Relaxed structures: amorphous Hf57La23Ti20 oxide

A learned potential made each cell by melting and quenching, and DFT then relaxed it at 0 K.

A cell of the glass, with its volume free (Hf20La8O66Ti7), relaxed in r2SCAN+rVV10:
101
Lattice="10.8659 0 0 0 10.8659 0 0 0 10.8659" pbc="T T T"
O 6.017 0.618 0.04
Hf 8.685 3.041 0.055
O 3.065 6.702 0.108
O 2.557 0.768 0.178
O 9.35 5.047 0.22
O 4.924 3.198 0.284
Ti 7.536 5.64 0.259
O 10.654 2.819 0.376
O 5.668 5.791 0.397
O 2.225 3.553 0.557
Hf 7.607 10.276 0.563
Hf 4.397 10.422 0.711
O 6.044 9.017 0.754
Hf 0.428 4.783 0.896
Hf 3.821 4.913 0.886
O 8.461 1.21 0.999
O 0.23 6.904 0.991
La 10.782 0.487 1.417
Ti 2.891 2.118 1.614
O 7.635 3.9 1.642
Hf 2.115 7.657 1.724
Hf 9.539 7.922 1.678
O 3.661 8.912 1.831
O 7.92 6.734 1.853
O 1.931 5.541 2.129
O 4.171 0.895 2.175
La 6.082 2.321 2.33
O 0.553 9.184 2.38
O 8.679 9.727 2.413
O 1.466 1.84 2.617
O 3.833 3.503 2.563
O 4.27 6.147 2.647
La 5.814 7.826 2.871
O 10.602 4.394 2.986
O 6.512 10.803 3.212
O 9.932 1.281 3.5
O 9.976 7.314 3.593
La 8.377 5.046 3.902
O 1.698 7.327 3.872
O 5.922 4.273 4.037
Ti 0.8 5.665 3.971
Hf 3.947 4.838 4.146
Ti 0.237 8.712 4.124
Hf 8.358 0.159 4.177
Hf 0.402 2.59 4.297
O 7.529 2.089 4.521
O 4.754 9.058 4.502
O 1.897 4.308 4.555
O 6.967 6.812 4.768
Ti 5.425 10.691 4.83
O 4.788 1.625 4.907
O 9.925 9.899 5.05
O 1.504 9.408 5.307
O 10.501 5.759 5.412
O 1.44 1.312 5.459
O 9.88 3.172 5.524
Hf 6.162 3.057 5.654
O 4.023 6.203 5.681
O 6.991 10.604 5.777
O 4.203 3.678 6.01
O 7.675 4.496 6.241
La 3.38 8.391 6.31
Hf 3.21 1.798 6.507
O 4.195 10.705 6.51
Hf 0.513 10.503 6.637
Hf 6.718 6.502 6.687
O 9.863 1.056 7.165
Hf 8.819 2.876 7.201
O 2.139 3.451 7.264
Hf 3.335 5.134 7.386
Hf 10.342 5.844 7.394
O 1.437 6.151 7.399
O 8.564 7 7.397
O 6.766 2.365 7.492
O 5.879 8.141 7.498
O 5.525 5.211 7.848
O 1.88 0.768 7.872
O 9.832 9.533 7.862
O 1.544 9.068 7.953
La 5.86 0.065 8.14
O 10.017 4.081 8.191
O 4.343 1.976 8.293
O 3.41 7.066 8.357
Ti 9.43 0.245 8.841
Ti 8.925 8.188 8.933
O 10.44 7.24 9.017
O 8.691 1.914 9.176
Hf 5.401 3.51 9.193
La 1.397 2.856 9.275
O 3.638 4.499 9.347
O 7.81 10.092 9.298
Hf 1.64 7.082 9.402
Hf 2.047 10.299 9.464
O 4.062 9.85 9.589
La 5.2 7.516 9.708
O 0.114 0.356 9.803
O 7.273 4.116 9.847
O 1.026 5.214 9.876
O 7.647 7.074 9.914
O 1.631 8.766 10.688
O 9.293 9.072 10.863

A cell of the glass, with its volume free (Hf20La8O66Ti7), relaxed in r2SCAN+rVV10:
101
Lattice="10.9896 0 0 0 10.9896 0 0 0 10.9896" pbc="T T T"
O 0.86 1.004 0.016
Hf 2.197 7.997 0.081
O 5.236 9.003 0.091
O 3.484 1.517 0.376
O 6.621 6.707 0.446
O 1.201 6.298 0.499
O 4.677 4.885 0.577
Hf 6.806 4.733 0.849
O 2.813 9.929 0.955
Hf 7.213 0.633 1.065
O 3.69 7.379 1.434
O 6.02 2.703 1.588
La 10.005 2.727 1.634
La 8.134 8.166 1.618
O 10.137 10.57 1.618
O 0.941 8.547 1.793
Ti 4.482 9.046 1.816
O 9.988 6.233 1.896
O 5.391 10.946 1.936
Hf 1.073 10.748 2.054
Hf 4.31 1.708 2.212
O 8.215 4.337 2.339
Hf 3.976 5.421 2.36
Ti 0.69 6.879 2.435
O 8.09 1.665 2.619
O 3.302 3.508 2.842
O 5.904 8.294 2.827
O 7.636 10.176 2.809
O 0.35 1.565 3.029
O 5.928 4.982 3.023
O 2.673 0.96 3.148
O 2.177 6.055 3.098
O 0.231 4.202 3.178
O 3.941 9.739 3.534
Hf 6.988 3.101 3.62
Hf 9.559 5.247 3.789
O 8.141 6.735 3.789
O 5.538 1.544 4.015
Hf 1.67 2.939 3.997
O 0.83 10.086 3.966
Hf 5.937 10.306 4.014
La 9.431 0.233 4.054
O 10.936 7.109 4.131
O 4.299 6.354 4.236
O 8.947 3.268 4.347
Hf 6.271 6.85 4.389
Hf 2.678 10.764 4.896
Ti 2.684 6.404 5.035
O 2.439 8.263 5.21
O 1.953 4.58 5.325
O 7.348 0.062 5.407
O 6.323 8.66 5.396
Hf 0.391 8.633 5.497
O 1.985 1.639 5.56
O 9.514 9.381 5.61
O 6.976 3.325 5.78
O 10.262 1.571 5.89
O 9.848 5.071 5.858
O 4.411 10.622 5.925
O 6.414 6.049 6.167
Hf 9.096 3.152 6.386
O 1.424 10.224 6.53
Hf 7.751 9.35 6.643
La 5.871 1.328 6.823
O 3.311 6.376 6.774
O 0.426 7.169 6.834
Ti 0.572 0.929 7.128
Hf 9.653 6.344 7.437
Hf 6.367 4.671 7.502
La 3.703 8.636 7.462
La 1.764 4.935 7.638
O 4.908 3.285 7.688
O 8.538 7.892 7.726
O 8.063 2.197 7.882
O 0.027 2.892 7.956
O 8.409 4.692 7.953
O 10.386 0.111 8.134
O 6.999 10.5 8.091
O 1.926 1.203 8.584
O 5.763 8.294 8.705
O 10.834 5.739 8.89
O 5.522 5.662 9.007
O 4.196 10.513 8.983
Ti 0.886 2.516 9.626
Hf 8.606 3.154 9.572
O 2.173 3.729 9.627
O 3.425 7.346 9.615
Ti 6.029 10.147 9.699
O 1.442 9.398 9.812
La 4.495 3.133 9.994
Ti 5.291 7.146 10.031
Hf 2.636 0.064 10.134
O 6.744 3.571 10.077
La 9.966 10.18 10.162
O 5.978 0.846 10.371
O 10.559 3.512 10.484
O 9.677 7.838 10.672
O 8.598 4.915 10.83
Hf 10.281 5.994 10.793
O 8.665 1.591 10.873
O 7.656 9.952 10.937

A cell of the glass, with its volume free (Hf20La8O66Ti7), relaxed in r2SCAN+rVV10:
101
Lattice="11.0295 0 0 0 11.0295 0 0 0 11.0295" pbc="T T T"
Hf 7.135 1.097 0.188
O 1.647 5.026 0.15
O 6.879 10.039 0.322
Ti 0.361 6.198 0.374
O 1.931 10.705 0.525
O 0.143 2.242 0.634
Ti 5.397 8.677 0.563
O 10.681 9.507 0.69
Ti 0.067 0.38 0.864
O 3.662 7.718 0.944
O 3.831 1.855 1.037
O 8.974 0.469 1.118
O 4.407 5.042 1.169
Hf 1.816 8.775 1.151
Hf 8.677 9.453 1.177
O 9.969 5.295 1.33
O 4.542 10.473 1.431
La 2.176 3.43 1.861
Hf 5.724 3.711 1.855
O 7.415 4.784 1.869
O 0.461 7.394 1.864
O 6.432 1.604 2.085
O 5.828 7.875 2.202
O 0.36 0.147 2.611
Ti 4.607 0.923 2.612
Hf 4.19 6.608 2.708
Ti 8.956 5.007 2.908
O 2.46 5.595 3.039
O 2.529 8.369 3.071
O 8.272 9.621 3.082
O 4.343 2.84 3.241
O 3.022 0.399 3.478
O 5.38 5.155 3.56
O 8.947 3.387 3.666
Hf 1.014 6.815 3.716
La 8.279 1.005 3.784
O 1.2 2.703 3.755
O 8.249 6.511 3.852
O 5.396 10.687 4.136
O 10.603 5.495 4.162
Hf 1.096 0.792 4.342
La 6.763 8.434 4.316
Hf 3.496 9.652 4.405
O 4.424 7.709 4.7
O 10.737 8.134 4.768
O 6.267 2.228 4.871
O 10.269 1.077 4.964
Hf 5.07 3.821 5.054
O 1.62 9.933 5.119
La 10.688 3.358 5.432
Hf 9.362 6.838 5.507
O 1.88 7.039 5.501
O 3.431 4.635 5.898
O 7.611 0.317 5.992
Hf 5.581 0.73 6.091
O 6.239 5.066 6.196
O 7.942 7.99 6.204
O 3.895 10.535 6.193
Ti 0.871 8.593 6.282
O 1.701 1.846 6.359
O 9.129 4.967 6.482
Hf 3.554 6.693 6.546
O 4.593 2.404 7.029
O 0.717 4.46 7.246
O 10.662 7.324 7.235
O 2.491 8.415 7.366
O 0.338 9.971 7.398
Ti 7.368 4.671 7.499
Hf 2.593 3.626 7.608
O 10.147 1.674 7.683
O 7.222 2.729 7.692
O 4.916 7.762 7.672
O 5.895 10.528 7.749
Hf 8.381 0.802 7.805
Hf 1.083 0.756 7.938
Hf 4.032 9.623 8.022
Hf 10.312 5.488 8.149
O 2.846 5.668 8.098
O 8.226 6.217 8.38
La 7.125 8.363 8.473
O 8.695 10.04 8.541
O 2.838 0.14 8.809
O 1.273 2.558 8.951
Hf 5.545 2.879 9.025
O 6.185 4.821 8.95
O 3.729 3.556 9.318
O 9.495 4.082 9.373
La 10.599 8.884 9.386
O 0.007 0.34 9.805
O 8.442 1.541 9.774
Hf 10.43 2.374 9.777
O 10.432 6.456 9.889
O 5.487 1.031 9.951
La 3.771 6.063 10.128
O 4.348 9.462 10.062
O 5.943 7.337 10.512
O 1.497 7.708 10.552
Hf 3.694 0.303 10.726
La 7.995 5.66 10.727
O 8.575 7.995 10.83
O 6.434 3.142 10.993

A cell of the glass, with its volume free (Hf20La8O66Ti7), relaxed in r2SCAN+rVV10:
101
Lattice="11.0884 0 0 0 11.0884 0 0 0 11.0884" pbc="T T T"
O 10.842 3.261 0.029
Hf 11.027 1.081 0.129
O 6.621 9.339 0.085
Hf 0.842 5.034 0.24
O 8.457 4.712 0.373
O 1.22 7.062 0.434
Ti 8.518 9.403 0.411
O 5.681 3.954 0.65
O 1.845 1.713 0.801
O 4.052 10.605 0.795
Hf 3.762 3.629 1.073
O 6.69 1.223 1.232
O 9.973 9.012 1.645
Hf 5.794 10.196 1.686
O 9.965 1.37 1.798
O 10.576 5.558 1.781
O 6.931 6.525 1.753
O 1.937 4.414 2.019
Hf 0.218 7.543 2.048
O 4.226 5.622 2.106
O 7.842 10.22 2.196
Hf 8.556 5.421 2.254
Hf 8.179 1.428 2.597
La 2.44 0.053 2.66
O 3.919 2.473 2.743
O 1.527 8.991 2.737
O 5.549 8.562 2.85
O 8.759 3.459 2.914
La 0.106 3.371 3.242
Hf 5.614 6.511 3.282
O 9.186 7.233 3.359
O 5.068 0.125 3.483
Hf 2.756 5.577 3.557
O 1.082 6.677 3.622
Hf 9.187 9.429 3.578
O 0.922 1.29 3.762
O 7.269 5.3 3.918
Ti 5.039 1.88 4.01
O 8.936 0.286 4.122
O 6.83 2.293 4.086
O 3.517 7.389 4.325
O 4.413 4.853 4.604
O 10.964 9.713 4.626
Hf 1.75 8.433 4.7
O 1.81 4.334 4.93
O 9.901 2.517 5.121
Hf 8.151 3.596 5.123
O 9.605 5.082 5.141
O 2.821 10.152 5.067
Hf 10.717 0.729 5.214
Hf 8.352 6.691 5.248
O 6.29 7.224 5.246
La 5.097 9.384 5.164
O 8.558 8.771 5.345
O 4.123 2.04 5.578
Hf 3.391 3.831 6.032
O 0.499 7.483 5.961
O 1.176 1.336 6.527
O 7.196 5.048 6.478
Hf 10.375 8.935 6.699
O 9.894 10.905 6.808
O 7.766 2.562 6.885
Ti 5.626 6.591 6.934
O 4.714 10.667 7.012
O 9.23 7.056 7.058
O 4.549 7.97 7.055
O 4.393 5.183 7.219
La 0.092 5.462 7.171
O 1.278 9.608 7.222
Hf 2.738 10.975 7.18
O 2.121 3.886 7.692
Ti 7.3 3.93 8.042
Ti 0.903 2.296 8.073
O 10.514 3.391 8.078
O 6.685 7.117 8.346
O 7.887 9.383 8.327
O 1.844 6.573 8.424
La 8.569 0.655 8.472
O 2.545 1.397 8.657
Ti 8.558 7.773 8.741
O 10.351 8.52 8.691
O 8.334 5.218 8.894
Hf 3.29 5.431 8.926
La 5.474 9.418 8.939
O 5.81 3.843 9.058
O 3.184 10.076 9.116
O 10.99 1.187 9.222
O 6.291 0.615 9.424
O 8.123 2.731 9.638
La 1.391 8.58 9.566
O 10.758 5.47 9.764
O 4.393 6.762 9.819
Ti 9.453 4.13 10.024
Hf 2.938 0.559 10.49
Hf 6.212 2.247 10.546
O 2.649 4.446 10.58
La 6.437 5.962 10.644
O 8.572 7.726 10.595
O 9.258 10.819 10.726
O 4.217 2.101 10.846
O 1.226 10.561 11.08

A cell of the glass, with its volume free (Hf20La8O66Ti7), relaxed in r2SCAN+rVV10:
101
Lattice="11.0501 0 0 0 11.0501 0 0 0 11.0501" pbc="T T T"
La 1.843 4.105 0.164
O 5.813 4.554 0.318
O 6.216 10.174 0.407
Ti 7.058 5.97 0.549
La 3.548 0.442 0.603
O 1.436 1.867 0.775
O 5.108 2.172 1.002
Hf 9.293 3.868 1.02
O 7.254 7.881 1.128
O 4.388 7.978 1.137
O 0.949 8.054 1.133
O 2.551 6.209 1.177
La 9.966 9.103 1.252
O 0.093 5.144 1.538
O 10.005 2.246 1.845
O 8.43 5.605 1.882
Hf 5.985 9.199 2.203
O 1.838 10.781 2.186
Hf 5.485 3.577 2.309
O 3.602 4.413 2.402
Ti 0.883 6.519 2.358
O 5.974 5.678 2.53
O 4.403 10.397 2.464
Hf 4.098 6.535 2.603
O 10.153 10.805 2.624
Hf 0.544 1.275 2.662
O 7.472 3.362 2.831
O 10.531 7.461 3.149
O 7.187 10.216 3.386
La 8.423 1.179 3.494
O 2.594 7.893 3.49
Ti 7.758 5.199 3.565
Hf 2.818 9.939 3.644
O 2.002 2.244 3.83
O 5.345 8 3.792
O 1.567 5.516 4.036
O 4.868 2.963 4.133
O 9.502 4.898 4.117
O 10.457 2.065 4.292
Hf 3.044 3.817 4.31
O 7.824 6.909 4.409
O 4.051 5.823 4.654
Hf 9.813 6.867 4.919
O 1.254 10.544 4.865
O 3.872 10.936 5.005
O 6.656 4.888 5.134
Hf 2.477 6.965 5.383
Hf 10.353 3.611 5.497
Hf 5.873 6.748 5.462
La 6.025 10.164 5.464
O 7.081 1.229 5.614
O 0.576 7.721 5.768
O 9.287 8.621 5.879
O 9.818 0.202 6.133
O 4.053 8.077 6.188
Hf 11.036 9.713 6.196
La 2.392 1.006 6.394
La 5.897 3.24 6.427
O 3.436 3.326 6.385
O 10.424 5.527 6.385
O 0.878 3.134 6.605
O 8.754 3.132 6.57
O 6.767 8.013 6.723
O 2.1 6.035 7.086
Hf 8.498 1.139 7.234
O 5.156 5.8 7.209
O 1.928 9.329 7.383
O 4.479 10.867 7.466
O 7.462 10.437 7.639
Hf 8.41 8.512 7.784
Hf 2.128 4.134 7.888
Hf 0.269 6.853 7.91
Hf 3.768 8.85 8.052
O 10.501 9.061 8.088
O 9.284 6.759 8.247
O 0.932 0.35 8.305
O 6.803 1.73 8.418
Ti 5.797 0.087 8.673
La 9.217 4.327 8.725
O 9.648 1.766 8.755
O 6.375 4.215 8.796
O 0.575 5.119 8.888
Ti 5.094 5.635 8.968
O 5.53 9.289 9.088
O 1.782 2.627 9.226
Ti 0.915 9.763 9.181
O 3.618 4.541 9.324
O 3.734 7.241 9.288
O 1.077 7.786 9.557
O 4.849 1.147 9.777
O 8.304 8.977 9.829
Hf 0.195 1.556 9.913
O 6.285 6.826 10.004
O 2.763 9.704 10.006
Hf 6.167 2.771 10.257
Ti 6.693 8.678 10.481
O 10.583 3.437 10.567
O 8.421 5.303 10.615
O 0.033 10.597 10.58
Hf 2.648 7.825 10.948
O 7.926 2.706 11.028
